Relaxed structures from a DFT study of these cases:
- a 2-atom Pt cluster on Co(0001)
- a single Pt adatom on Co(0001)
- a 3-atom Pt cluster on Co(0001)
- a 4-atom Pt cluster on Co(0001)
- a 5-atom Pt cluster on Co(0001)
- a 6-atom Pt cluster on Co(0001)

They can include metastable forms and reference structures, such as a clean host or a free molecule. Learned potentials proposed many of the starting structures, and made any amorphous part.

A slab (Co64Pt, net moment 111.8 μB), relaxed in RPBE with the first 32 atoms held:
65
Lattice="10.0624 0 0 5.0312 8.7143 0 0 0 25.014" pbc="T T F"
Co 0 0 2.042
Co 2.516 0 2.042
Co 5.031 0 2.042
Co 7.547 0 2.042
Co 1.258 2.179 2.042
Co 3.773 2.179 2.042
Co 6.289 2.179 2.042
Co 8.804 2.179 2.042
Co 2.516 4.357 2.042
Co 5.031 4.357 2.042
Co 7.547 4.357 2.042
Co 10.062 4.357 2.042
Co 3.773 6.536 2.042
Co 6.289 6.536 2.042
Co 8.804 6.536 2.042
Co 11.32 6.536 2.042
Co 2.516 1.452 4.087
Co 5.031 1.452 4.087
Co 7.547 1.452 4.087
Co 10.062 1.452 4.087
Co 3.773 3.631 4.087
Co 6.289 3.631 4.087
Co 8.804 3.631 4.087
Co 11.32 3.631 4.087
Co 5.031 5.81 4.087
Co 7.547 5.81 4.087
Co 10.062 5.81 4.087
Co 12.578 5.81 4.087
Co 6.289 7.988 4.087
Co 8.804 7.988 4.087
Co 11.32 7.988 4.087
Co 13.836 7.988 4.087
Co 2.515 0 6.169
Co 7.548 0 6.169
Co 10.063 0.004 6.177
Co 3.771 2.18 6.165
Co 6.292 2.18 6.165
Co 8.811 2.183 6.174
Co 11.315 2.182 6.174
Co 5.032 4.358 6.169
Co 7.553 4.361 6.174
Co 10.063 4.358 6.203
Co 12.572 4.36 6.174
Co 6.292 6.534 6.177
Co 8.805 6.53 6.174
Co 11.32 6.529 6.174
Co 13.833 6.534 6.177
Co 10.063 8.712 6.165
Co 2.524 1.446 8.123
Co 7.538 1.447 8.123
Co 5.032 1.453 8.124
Co 3.783 3.627 8.123
Co 6.28 3.627 8.123
Co 5.031 5.806 8.133
Co 6.292 7.99 8.133
Co 8.804 7.999 8.123
Co 11.321 7.999 8.123
Co 13.833 7.99 8.133
Co 10.063 1.444 8.153
Co 8.743 3.595 8.184
Co 11.383 3.595 8.184
Co 7.539 5.814 8.153
Co 12.586 5.814 8.153
Co 10.062 5.882 8.184
Pt 10.063 4.357 10.082

A slab (Co64Pt, net moment 117.8 μB), relaxed in r2SCAN+rVV10 with the first 32 atoms held:
65
Lattice="9.8556 0 0 4.9278 8.5352 0 0 0 24.5" pbc="T T F"
Co 0 0 2
Co 2.464 0 2
Co 4.928 0 2
Co 7.392 0 2
Co 1.232 2.134 2
Co 3.695 2.134 2
Co 6.16 2.134 2
Co 8.623 2.134 2
Co 2.464 4.268 2
Co 4.928 4.268 2
Co 7.392 4.268 2
Co 9.855 4.268 2
Co 3.695 6.402 2
Co 6.16 6.402 2
Co 8.623 6.402 2
Co 11.087 6.402 2
Co 2.464 1.422 4.003
Co 4.928 1.422 4.003
Co 7.392 1.422 4.003
Co 9.855 1.422 4.003
Co 3.695 3.556 4.003
Co 6.16 3.556 4.003
Co 8.623 3.556 4.003
Co 11.087 3.556 4.003
Co 4.928 5.691 4.003
Co 7.392 5.691 4.003
Co 9.855 5.691 4.003
Co 12.32 5.691 4.003
Co 6.16 7.824 4.003
Co 8.623 7.824 4.003
Co 11.087 7.824 4.003
Co 13.552 7.824 4.003
Co 3.694 2.135 6.059
Co 6.162 2.135 6.059
Co 8.629 2.132 6.07
Co 11.082 2.132 6.07
Co 4.928 4.27 6.057
Co 7.393 4.273 6.07
Co 9.856 4.268 6.107
Co 12.318 4.274 6.07
Co 3.697 6.402 6.071
Co 6.159 6.402 6.071
Co 8.62 6.397 6.07
Co 11.092 6.398 6.07
Co 4.928 8.534 6.071
Co 7.39 8.534 6.058
Co 9.856 8.532 6.059
Co 12.322 8.534 6.057
Co 2.476 1.412 7.98
Co 4.928 1.422 7.982
Co 7.381 1.412 7.98
Co 9.855 1.428 8.015
Co 8.553 3.516 8.038
Co 11.158 3.516 8.038
Co 3.711 3.552 7.98
Co 6.144 3.552 7.98
Co 4.928 5.684 7.992
Co 7.396 5.688 8.015
Co 12.315 5.688 8.015
Co 9.856 5.771 8.038
Co 6.165 7.827 7.992
Co 8.62 7.84 7.98
Co 11.091 7.839 7.98
Co 13.547 7.827 7.992
Pt 9.855 4.267 9.881

A slab (Co64Pt2, net moment 112.4 μB), relaxed in RPBE with the first 32 atoms held:
66
Lattice="10.0624 0 0 5.0312 8.7143 0 0 0 25.014" pbc="T T F"
Co 0 0 2.042
Co 2.516 0 2.042
Co 5.031 0 2.042
Co 7.547 0 2.042
Co 1.258 2.179 2.042
Co 3.773 2.179 2.042
Co 6.289 2.179 2.042
Co 8.804 2.179 2.042
Co 2.516 4.357 2.042
Co 5.031 4.357 2.042
Co 7.547 4.357 2.042
Co 10.062 4.357 2.042
Co 3.773 6.536 2.042
Co 6.289 6.536 2.042
Co 8.804 6.536 2.042
Co 11.32 6.536 2.042
Co 2.516 1.452 4.087
Co 5.031 1.452 4.087
Co 7.547 1.452 4.087
Co 10.062 1.452 4.087
Co 3.773 3.631 4.087
Co 6.289 3.631 4.087
Co 8.804 3.631 4.087
Co 11.32 3.631 4.087
Co 5.031 5.81 4.087
Co 7.547 5.81 4.087
Co 10.062 5.81 4.087
Co 12.578 5.81 4.087
Co 6.289 7.988 4.087
Co 8.804 7.988 4.087
Co 11.32 7.988 4.087
Co 13.836 7.988 4.087
Co 5.021 0.006 6.193
Co 1.26 2.178 6.161
Co 3.778 2.184 6.179
Co 6.278 2.177 6.172
Co 8.8 2.178 6.158
Co 2.52 4.362 6.163
Co 5.035 4.361 6.198
Co 7.537 4.363 6.156
Co 10.061 4.362 6.158
Co 3.778 6.534 6.173
Co 6.288 6.532 6.198
Co 8.801 6.547 6.172
Co 11.32 6.54 6.169
Co 5.03 8.709 6.164
Co 7.545 8.708 6.179
Co 12.574 8.713 6.169
Co 7.554 1.445 8.12
Co 2.51 1.456 8.128
Co 10.062 1.458 8.116
Co 8.825 3.619 8.107
Co 11.316 3.63 8.116
Co 10.073 5.807 8.12
Co 12.559 5.814 8.126
Co 11.31 7.994 8.133
Co 13.823 8.003 8.126
Co 5.022 1.464 8.179
Co 3.717 3.616 8.174
Co 6.36 3.574 8.167
Co 4.972 5.845 8.205
Co 7.631 5.776 8.168
Co 6.273 8.046 8.174
Co 8.79 7.991 8.179
Pt 5.086 4.222 10.13
Pt 6.434 6.557 10.13

A slab (Co64Pt2, net moment 112.3 μB), relaxed in RPBE with the first 32 atoms held:
66
Lattice="10.0624 0 0 5.0312 8.7143 0 0 0 25.014" pbc="T T F"
Co 0 0 2.042
Co 2.516 0 2.042
Co 5.031 0 2.042
Co 7.547 0 2.042
Co 1.258 2.179 2.042
Co 3.773 2.179 2.042
Co 6.289 2.179 2.042
Co 8.804 2.179 2.042
Co 2.516 4.357 2.042
Co 5.031 4.357 2.042
Co 7.547 4.357 2.042
Co 10.062 4.357 2.042
Co 3.773 6.536 2.042
Co 6.289 6.536 2.042
Co 8.804 6.536 2.042
Co 11.32 6.536 2.042
Co 2.516 1.452 4.087
Co 5.031 1.452 4.087
Co 7.547 1.452 4.087
Co 10.062 1.452 4.087
Co 3.773 3.631 4.087
Co 6.289 3.631 4.087
Co 8.804 3.631 4.087
Co 11.32 3.631 4.087
Co 5.031 5.81 4.087
Co 7.547 5.81 4.087
Co 10.062 5.81 4.087
Co 12.578 5.81 4.087
Co 6.289 7.988 4.087
Co 8.804 7.988 4.087
Co 11.32 7.988 4.087
Co 13.836 7.988 4.087
Co 0.017 0.01 6.152
Co 2.513 0.003 6.176
Co 7.533 0.007 6.154
Co 1.259 2.175 6.176
Co 3.769 2.176 6.17
Co 6.291 2.175 6.175
Co 8.802 2.172 6.173
Co 5.029 4.36 6.174
Co 7.545 4.356 6.165
Co 10.063 4.36 6.165
Co 12.576 4.359 6.163
Co 3.773 6.521 6.153
Co 6.282 6.538 6.173
Co 8.807 6.535 6.165
Co 11.325 6.539 6.194
Co 10.062 8.713 6.162
Co 5.024 1.453 8.128
Co 3.77 3.625 8.128
Co 6.29 3.631 8.128
Co 8.805 3.641 8.121
Co 11.319 3.636 8.124
Co 7.556 5.805 8.122
Co 8.808 7.985 8.125
Co 13.819 7.977 8.057
Co 2.515 1.452 8.162
Co 7.541 1.46 8.159
Co 10.053 1.511 8.19
Co 5.035 5.8 8.157
Co 10.062 5.81 8.154
Co 12.576 5.78 8.205
Co 6.335 7.951 8.19
Co 11.292 8.002 8.202
Pt 15.028 8.679 10.108
Pt 12.696 7.336 10.155

A slab (Co64Pt2, net moment 112.4 μB), relaxed in RPBE with the first 32 atoms held:
66
Lattice="10.0624 0 0 5.0312 8.7143 0 0 0 25.014" pbc="T T F"
Co 0 0 2.042
Co 2.516 0 2.042
Co 5.031 0 2.042
Co 7.547 0 2.042
Co 1.258 2.179 2.042
Co 3.773 2.179 2.042
Co 6.289 2.179 2.042
Co 8.804 2.179 2.042
Co 2.516 4.357 2.042
Co 5.031 4.357 2.042
Co 7.547 4.357 2.042
Co 10.062 4.357 2.042
Co 3.773 6.536 2.042
Co 6.289 6.536 2.042
Co 8.804 6.536 2.042
Co 11.32 6.536 2.042
Co 2.516 1.452 4.087
Co 5.031 1.452 4.087
Co 7.547 1.452 4.087
Co 10.062 1.452 4.087
Co 3.773 3.631 4.087
Co 6.289 3.631 4.087
Co 8.804 3.631 4.087
Co 11.32 3.631 4.087
Co 5.031 5.81 4.087
Co 7.547 5.81 4.087
Co 10.062 5.81 4.087
Co 12.578 5.81 4.087
Co 6.289 7.988 4.087
Co 8.804 7.988 4.087
Co 11.32 7.988 4.087
Co 13.836 7.988 4.087
Co 0 0.001 6.178
Co 2.515 0 6.169
Co 7.548 0 6.169
Co 3.771 2.181 6.167
Co 6.292 2.181 6.167
Co 8.811 2.178 6.168
Co 11.314 2.178 6.168
Co 5.032 4.359 6.169
Co 7.55 4.363 6.168
Co 10.063 4.357 6.217
Co 12.576 4.363 6.168
Co 3.773 6.536 6.178
Co 6.29 6.536 6.178
Co 8.801 6.531 6.168
Co 11.324 6.531 6.168
Co 10.063 8.711 6.167
Co 2.526 1.444 8.123
Co 7.537 1.444 8.123
Co 5.032 1.453 8.123
Co 3.786 3.626 8.123
Co 6.277 3.627 8.123
Co 5.031 5.806 8.131
Co 6.292 7.99 8.132
Co 8.803 8.002 8.123
Co 11.322 8.001 8.123
Co 13.833 7.99 8.131
Co 10.063 1.455 8.151
Co 8.746 3.597 8.181
Co 11.38 3.596 8.18
Co 7.549 5.809 8.151
Co 12.575 5.808 8.151
Co 10.062 5.879 8.18
Pt 10.064 4.358 10.075
Pt 10.06 4.359 12.47

A slab (Co64Pt2, net moment 118.5 μB), relaxed in r2SCAN+rVV10 with the first 32 atoms held:
66
Lattice="9.8556 0 0 4.9278 8.5352 0 0 0 24.5" pbc="T T F"
Co 0 0 2
Co 2.464 0 2
Co 4.928 0 2
Co 7.392 0 2
Co 1.232 2.134 2
Co 3.695 2.134 2
Co 6.16 2.134 2
Co 8.623 2.134 2
Co 2.464 4.268 2
Co 4.928 4.268 2
Co 7.392 4.268 2
Co 9.855 4.268 2
Co 3.695 6.402 2
Co 6.16 6.402 2
Co 8.623 6.402 2
Co 11.087 6.402 2
Co 2.464 1.422 4.003
Co 4.928 1.422 4.003
Co 7.392 1.422 4.003
Co 9.855 1.422 4.003
Co 3.695 3.556 4.003
Co 6.16 3.556 4.003
Co 8.623 3.556 4.003
Co 11.087 3.556 4.003
Co 4.928 5.691 4.003
Co 7.392 5.691 4.003
Co 9.855 5.691 4.003
Co 12.32 5.691 4.003
Co 6.16 7.824 4.003
Co 8.623 7.824 4.003
Co 11.087 7.824 4.003
Co 13.552 7.824 4.003
Co 7.388 4.27 6.048
Co 4.92 0.005 6.089
Co 1.236 2.131 6.056
Co 3.703 2.136 6.074
Co 6.149 2.124 6.068
Co 8.621 2.131 6.054
Co 2.469 4.27 6.061
Co 4.937 4.27 6.093
Co 9.857 4.272 6.054
Co 3.699 6.4 6.068
Co 6.163 6.393 6.093
Co 8.627 6.416 6.068
Co 11.088 6.405 6.063
Co 4.928 8.53 6.061
Co 7.393 8.528 6.074
Co 12.317 8.533 6.063
Co 2.462 1.424 7.988
Co 4.914 1.437 8.045
Co 7.401 1.412 7.98
Co 9.857 1.43 7.976
Co 3.638 3.549 8.031
Co 6.235 3.502 8.012
Co 8.648 3.542 7.965
Co 11.082 3.551 7.976
Co 7.476 5.652 8.013
Co 9.869 5.687 7.98
Co 12.3 5.693 7.986
Co 8.604 7.829 8.046
Co 11.074 7.832 7.993
Co 13.539 7.839 7.986
Co 6.137 7.878 8.031
Co 4.857 5.731 8.068
Pt 4.996 4.119 9.94
Pt 6.323 6.417 9.94

A slab (Co64Pt2, net moment 118.2 μB), relaxed in r2SCAN+rVV10 with the first 32 atoms held:
66
Lattice="9.8556 0 0 4.9278 8.5352 0 0 0 24.5" pbc="T T F"
Co 0 0 2
Co 2.464 0 2
Co 4.928 0 2
Co 7.392 0 2
Co 1.232 2.134 2
Co 3.695 2.134 2
Co 6.16 2.134 2
Co 8.623 2.134 2
Co 2.464 4.268 2
Co 4.928 4.268 2
Co 7.392 4.268 2
Co 9.855 4.268 2
Co 3.695 6.402 2
Co 6.16 6.402 2
Co 8.623 6.402 2
Co 11.087 6.402 2
Co 2.464 1.422 4.003
Co 4.928 1.422 4.003
Co 7.392 1.422 4.003
Co 9.855 1.422 4.003
Co 3.695 3.556 4.003
Co 6.16 3.556 4.003
Co 8.623 3.556 4.003
Co 11.087 3.556 4.003
Co 4.928 5.691 4.003
Co 7.392 5.691 4.003
Co 9.855 5.691 4.003
Co 12.32 5.691 4.003
Co 6.16 7.824 4.003
Co 8.623 7.824 4.003
Co 11.087 7.824 4.003
Co 13.552 7.824 4.003
Co 0 0.001 6.073
Co 3.692 2.136 6.064
Co 6.164 2.136 6.064
Co 8.629 2.129 6.062
Co 11.083 2.129 6.061
Co 4.928 4.271 6.06
Co 7.39 4.274 6.062
Co 9.856 4.268 6.119
Co 12.321 4.274 6.062
Co 3.695 6.401 6.073
Co 6.16 6.401 6.073
Co 8.617 6.4 6.062
Co 11.094 6.399 6.062
Co 7.389 8.534 6.061
Co 9.856 8.53 6.064
Co 12.323 8.534 6.06
Co 2.478 1.409 7.981
Co 4.928 1.423 7.984
Co 7.378 1.409 7.981
Co 9.856 1.441 8.009
Co 8.558 3.519 8.038
Co 11.154 3.518 8.037
Co 3.715 3.551 7.982
Co 6.141 3.551 7.981
Co 4.928 5.691 7.988
Co 7.407 5.681 8.009
Co 12.304 5.681 8.009
Co 9.855 5.766 8.037
Co 6.159 7.824 7.988
Co 8.619 7.843 7.982
Co 11.092 7.843 7.981
Co 13.552 7.824 7.988
Pt 9.857 4.268 9.884
Pt 9.854 4.268 12.228

A slab (Co64Pt3, net moment 112.8 μB), relaxed in RPBE with the first 32 atoms held:
67
Lattice="10.0624 0 0 5.0312 8.7143 0 0 0 25.014" pbc="T T F"
Co 0 0 2.042
Co 2.516 0 2.042
Co 5.031 0 2.042
Co 7.547 0 2.042
Co 1.258 2.179 2.042
Co 3.773 2.179 2.042
Co 6.289 2.179 2.042
Co 8.804 2.179 2.042
Co 2.516 4.357 2.042
Co 5.031 4.357 2.042
Co 7.547 4.357 2.042
Co 10.062 4.357 2.042
Co 3.773 6.536 2.042
Co 6.289 6.536 2.042
Co 8.804 6.536 2.042
Co 11.32 6.536 2.042
Co 2.516 1.452 4.087
Co 5.031 1.452 4.087
Co 7.547 1.452 4.087
Co 10.062 1.452 4.087
Co 3.773 3.631 4.087
Co 6.289 3.631 4.087
Co 8.804 3.631 4.087
Co 11.32 3.631 4.087
Co 5.031 5.81 4.087
Co 7.547 5.81 4.087
Co 10.062 5.81 4.087
Co 12.578 5.81 4.087
Co 6.289 7.988 4.087
Co 8.804 7.988 4.087
Co 11.32 7.988 4.087
Co 13.836 7.988 4.087
Co 3.778 2.181 6.15
Co 5.037 0 6.156
Co 6.3 2.189 6.163
Co 8.8 2.181 6.189
Co 11.318 2.18 6.154
Co 2.518 4.362 6.156
Co 5.046 4.362 6.163
Co 7.546 4.357 6.208
Co 10.058 4.355 6.164
Co 6.289 6.531 6.189
Co 8.8 6.533 6.164
Co 11.321 6.536 6.16
Co 13.84 6.549 6.176
Co 7.547 8.712 6.154
Co 12.592 8.712 6.175
Co 15.089 8.712 6.183
Co 5.017 1.449 8.108
Co 2.524 1.457 8.108
Co 3.763 3.621 8.108
Co 11.342 3.635 8.119
Co 10.077 5.818 8.117
Co 12.568 5.812 8.12
Co 8.819 8.005 8.119
Co 11.317 7.978 8.12
Co 7.483 1.397 8.17
Co 10.12 1.443 8.161
Co 6.225 3.594 8.204
Co 8.867 3.655 8.199
Co 4.952 5.782 8.17
Co 7.599 5.852 8.199
Co 6.309 8.043 8.162
Co 13.847 7.995 8.208
Pt 8.743 2.015 10.151
Pt 7.508 4.335 10.204
Pt 6.117 6.564 10.151

A slab (Co64Pt3, net moment 112.9 μB), relaxed in RPBE with the first 32 atoms held:
67
Lattice="10.0624 0 0 5.0312 8.7143 0 0 0 25.014" pbc="T T F"
Co 0 0 2.042
Co 2.516 0 2.042
Co 5.031 0 2.042
Co 7.547 0 2.042
Co 1.258 2.179 2.042
Co 3.773 2.179 2.042
Co 6.289 2.179 2.042
Co 8.804 2.179 2.042
Co 2.516 4.357 2.042
Co 5.031 4.357 2.042
Co 7.547 4.357 2.042
Co 10.062 4.357 2.042
Co 3.773 6.536 2.042
Co 6.289 6.536 2.042
Co 8.804 6.536 2.042
Co 11.32 6.536 2.042
Co 2.516 1.452 4.087
Co 5.031 1.452 4.087
Co 7.547 1.452 4.087
Co 10.062 1.452 4.087
Co 3.773 3.631 4.087
Co 6.289 3.631 4.087
Co 8.804 3.631 4.087
Co 11.32 3.631 4.087
Co 5.031 5.81 4.087
Co 7.547 5.81 4.087
Co 10.062 5.81 4.087
Co 12.578 5.81 4.087
Co 6.289 7.988 4.087
Co 8.804 7.988 4.087
Co 11.32 7.988 4.087
Co 13.836 7.988 4.087
Co 2.514 0.001 6.119
Co 5.03 0.005 6.15
Co 7.546 0.01 6.149
Co 10.053 4.353 6.149
Co 8.799 6.534 6.15
Co 11.32 6.535 6.15
Co 10.063 0.005 6.206
Co 3.774 2.199 6.171
Co 6.291 2.185 6.166
Co 8.817 2.171 6.182
Co 11.316 2.175 6.206
Co 2.517 4.35 6.174
Co 5.019 4.365 6.203
Co 7.543 4.352 6.166
Co 3.78 6.538 6.175
Co 6.272 6.525 6.171
Co 2.609 1.387 8.129
Co 5.044 1.453 8.12
Co 7.53 1.457 8.124
Co 6.27 3.642 8.132
Co 8.792 3.642 8.125
Co 7.553 5.798 8.121
Co 10.056 5.822 8.107
Co 12.569 5.814 8.117
Co 6.393 7.94 8.129
Co 8.838 7.969 8.101
Co 11.306 7.987 8.107
Co 3.742 3.629 8.213
Co 11.297 3.708 8.161
Co 5.017 5.839 8.217
Co 13.757 7.97 8.16
Co 10.019 1.475 8.271
Pt 1.57 2.296 10.091
Pt 5.082 8.373 10.092
Pt 10.343 1.283 11.999

A slab (Co64Pt3, net moment 118.8 μB), relaxed in r2SCAN+rVV10 with the first 32 atoms held:
67
Lattice="9.8556 0 0 4.9278 8.5352 0 0 0 24.5" pbc="T T F"
Co 0 0 2
Co 2.464 0 2
Co 4.928 0 2
Co 7.392 0 2
Co 1.232 2.134 2
Co 3.695 2.134 2
Co 6.16 2.134 2
Co 8.623 2.134 2
Co 2.464 4.268 2
Co 4.928 4.268 2
Co 7.392 4.268 2
Co 9.855 4.268 2
Co 3.695 6.402 2
Co 6.16 6.402 2
Co 8.623 6.402 2
Co 11.087 6.402 2
Co 2.464 1.422 4.003
Co 4.928 1.422 4.003
Co 7.392 1.422 4.003
Co 9.855 1.422 4.003
Co 3.695 3.556 4.003
Co 6.16 3.556 4.003
Co 8.623 3.556 4.003
Co 11.087 3.556 4.003
Co 4.928 5.691 4.003
Co 7.392 5.691 4.003
Co 9.855 5.691 4.003
Co 12.32 5.691 4.003
Co 6.16 7.824 4.003
Co 8.623 7.824 4.003
Co 11.087 7.824 4.003
Co 13.552 7.824 4.003
Co 3.697 2.134 6.05
Co 6.166 2.14 6.054
Co 8.618 2.137 6.081
Co 11.085 2.134 6.051
Co 4.936 4.27 6.054
Co 7.385 4.264 6.111
Co 9.85 4.264 6.064
Co 12.321 4.273 6.055
Co 6.16 6.395 6.081
Co 8.618 6.398 6.064
Co 11.084 6.399 6.058
Co 13.549 6.415 6.074
Co 7.39 8.533 6.052
Co 9.861 8.534 6.055
Co 12.33 8.526 6.074
Co 14.771 8.528 6.085
Co 2.473 1.428 7.97
Co 4.91 1.417 7.967
Co 7.323 1.369 8.002
Co 9.916 1.416 8.013
Co 3.682 3.544 7.967
Co 11.106 3.558 7.977
Co 4.847 5.657 8.002
Co 9.866 5.696 7.978
Co 12.307 5.695 7.981
Co 8.635 7.839 7.978
Co 11.085 7.811 7.98
Co 6.184 7.88 8.013
Co 6.096 3.52 8.062
Co 8.689 3.581 8.059
Co 7.446 5.734 8.059
Co 13.578 7.839 8.119
Pt 8.552 1.93 9.949
Pt 5.948 6.441 9.949
Pt 7.346 4.241 10.026

A slab (Co64Pt3, net moment 119.2 μB), relaxed in r2SCAN+rVV10 with the first 32 atoms held:
67
Lattice="9.8556 0 0 4.9278 8.5352 0 0 0 24.5" pbc="T T F"
Co 0 0 2
Co 2.464 0 2
Co 4.928 0 2
Co 7.392 0 2
Co 1.232 2.134 2
Co 3.695 2.134 2
Co 6.16 2.134 2
Co 8.623 2.134 2
Co 2.464 4.268 2
Co 4.928 4.268 2
Co 7.392 4.268 2
Co 9.855 4.268 2
Co 3.695 6.402 2
Co 6.16 6.402 2
Co 8.623 6.402 2
Co 11.087 6.402 2
Co 2.464 1.422 4.003
Co 4.928 1.422 4.003
Co 7.392 1.422 4.003
Co 9.855 1.422 4.003
Co 3.695 3.556 4.003
Co 6.16 3.556 4.003
Co 8.623 3.556 4.003
Co 11.087 3.556 4.003
Co 4.928 5.691 4.003
Co 7.392 5.691 4.003
Co 9.855 5.691 4.003
Co 12.32 5.691 4.003
Co 6.16 7.824 4.003
Co 8.623 7.824 4.003
Co 11.087 7.824 4.003
Co 13.552 7.824 4.003
Co 7.395 0.002 6.049
Co 2.456 0.005 6.053
Co 4.926 0.008 6.055
Co 1.233 2.137 6.074
Co 3.695 2.146 6.073
Co 6.155 2.148 6.071
Co 8.62 2.136 6.066
Co 2.473 4.264 6.072
Co 4.927 4.268 6.108
Co 7.378 4.265 6.072
Co 9.856 4.263 6.05
Co 3.704 6.394 6.072
Co 6.149 6.396 6.074
Co 8.616 6.399 6.055
Co 11.092 6.399 6.055
Co 4.926 8.533 6.073
Co 2.518 1.395 8.02
Co 4.923 1.424 7.993
Co 7.331 1.39 8.008
Co 9.853 1.423 8.009
Co 8.621 3.624 8.008
Co 11.089 3.62 8.021
Co 7.389 5.692 7.993
Co 9.853 5.705 7.967
Co 12.316 5.691 7.99
Co 6.212 7.791 8.019
Co 8.632 7.819 7.966
Co 11.072 7.818 7.968
Co 13.494 7.79 8.017
Co 3.688 3.555 8.051
Co 6.167 3.551 8.061
Co 4.925 5.7 8.054
Pt 1.358 2.212 9.97
Pt 8.475 2.218 9.956
Pt 4.918 8.379 9.966

A slab (Co64Pt4, net moment 113.5 μB), relaxed in RPBE with the first 32 atoms held:
68
Lattice="10.0624 0 0 5.0312 8.7143 0 0 0 25.014" pbc="T T F"
Co 0 0 2.042
Co 2.516 0 2.042
Co 5.031 0 2.042
Co 7.547 0 2.042
Co 1.258 2.179 2.042
Co 3.773 2.179 2.042
Co 6.289 2.179 2.042
Co 8.804 2.179 2.042
Co 2.516 4.357 2.042
Co 5.031 4.357 2.042
Co 7.547 4.357 2.042
Co 10.062 4.357 2.042
Co 3.773 6.536 2.042
Co 6.289 6.536 2.042
Co 8.804 6.536 2.042
Co 11.32 6.536 2.042
Co 2.516 1.452 4.087
Co 5.031 1.452 4.087
Co 7.547 1.452 4.087
Co 10.062 1.452 4.087
Co 3.773 3.631 4.087
Co 6.289 3.631 4.087
Co 8.804 3.631 4.087
Co 11.32 3.631 4.087
Co 5.031 5.81 4.087
Co 7.547 5.81 4.087
Co 10.062 5.81 4.087
Co 12.578 5.81 4.087
Co 6.289 7.988 4.087
Co 8.804 7.988 4.087
Co 11.32 7.988 4.087
Co 13.836 7.988 4.087
Co 10.059 4.35 6.147
Co 8.797 6.532 6.137
Co 11.324 6.537 6.143
Co 2.516 0.001 6.173
Co 5.035 0.015 6.158
Co 7.561 0 6.16
Co 10.058 0.005 6.196
Co 3.778 2.174 6.172
Co 6.279 2.189 6.191
Co 8.795 2.176 6.183
Co 11.312 2.171 6.154
Co 7.536 4.349 6.187
Co 2.523 4.356 6.15
Co 5.044 4.356 6.179
Co 3.785 6.548 6.163
Co 6.288 6.537 6.181
Co 3.777 3.634 8.124
Co 11.336 3.654 8.104
Co 10.079 5.803 8.093
Co 12.577 5.812 8.106
Co 8.885 7.945 8.128
Co 11.322 7.97 8.107
Co 4.996 1.439 8.195
Co 7.45 1.411 8.158
Co 2.518 1.521 8.152
Co 10.08 1.511 8.191
Co 6.292 3.638 8.231
Co 8.823 3.684 8.167
Co 4.983 5.769 8.166
Co 7.604 5.782 8.16
Co 6.295 7.994 8.173
Co 13.8 7.97 8.203
Pt 2.739 0.055 10.118
Pt 8.56 2.204 10.148
Pt 6.26 6.384 10.174
Pt 10.062 0.068 10.263

A slab (Co64Pt4, net moment 113.1 μB), relaxed in RPBE with the first 32 atoms held:
68
Lattice="10.0624 0 0 5.0312 8.7143 0 0 0 25.014" pbc="T T F"
Co 0 0 2.042
Co 2.516 0 2.042
Co 5.031 0 2.042
Co 7.547 0 2.042
Co 1.258 2.179 2.042
Co 3.773 2.179 2.042
Co 6.289 2.179 2.042
Co 8.804 2.179 2.042
Co 2.516 4.357 2.042
Co 5.031 4.357 2.042
Co 7.547 4.357 2.042
Co 10.062 4.357 2.042
Co 3.773 6.536 2.042
Co 6.289 6.536 2.042
Co 8.804 6.536 2.042
Co 11.32 6.536 2.042
Co 2.516 1.452 4.087
Co 5.031 1.452 4.087
Co 7.547 1.452 4.087
Co 10.062 1.452 4.087
Co 3.773 3.631 4.087
Co 6.289 3.631 4.087
Co 8.804 3.631 4.087
Co 11.32 3.631 4.087
Co 5.031 5.81 4.087
Co 7.547 5.81 4.087
Co 10.062 5.81 4.087
Co 12.578 5.81 4.087
Co 6.289 7.988 4.087
Co 8.804 7.988 4.087
Co 11.32 7.988 4.087
Co 13.836 7.988 4.087
Co 3.766 2.183 6.138
Co 6.289 2.184 6.149
Co 8.812 2.184 6.138
Co 11.321 6.527 6.138
Co 10.058 8.712 6.15
Co 12.583 8.712 6.15
Co 1.259 2.175 6.182
Co 2.519 4.36 6.182
Co 5.032 4.372 6.171
Co 7.549 4.371 6.174
Co 10.059 4.359 6.182
Co 3.785 6.528 6.174
Co 6.289 6.536 6.219
Co 8.792 6.529 6.172
Co 5.044 8.707 6.171
Co 7.534 8.709 6.174
Co 5.047 1.443 8.101
Co 7.53 1.444 8.101
Co 6.289 3.625 8.123
Co 8.81 7.992 8.124
Co 11.321 8.007 8.102
Co 13.831 7.992 8.123
Co 2.579 1.409 8.157
Co 9.999 1.408 8.153
Co 3.845 3.598 8.152
Co 8.735 3.598 8.157
Co 11.32 3.632 8.182
Co 5.014 5.8 8.202
Co 7.564 5.799 8.203
Co 10.055 5.889 8.151
Co 12.584 5.887 8.157
Co 6.289 8.008 8.203
Pt 1.252 1.972 10.128
Pt 2.702 4.459 10.127
Pt 9.884 4.473 10.126
Pt 11.321 3.638 12.144
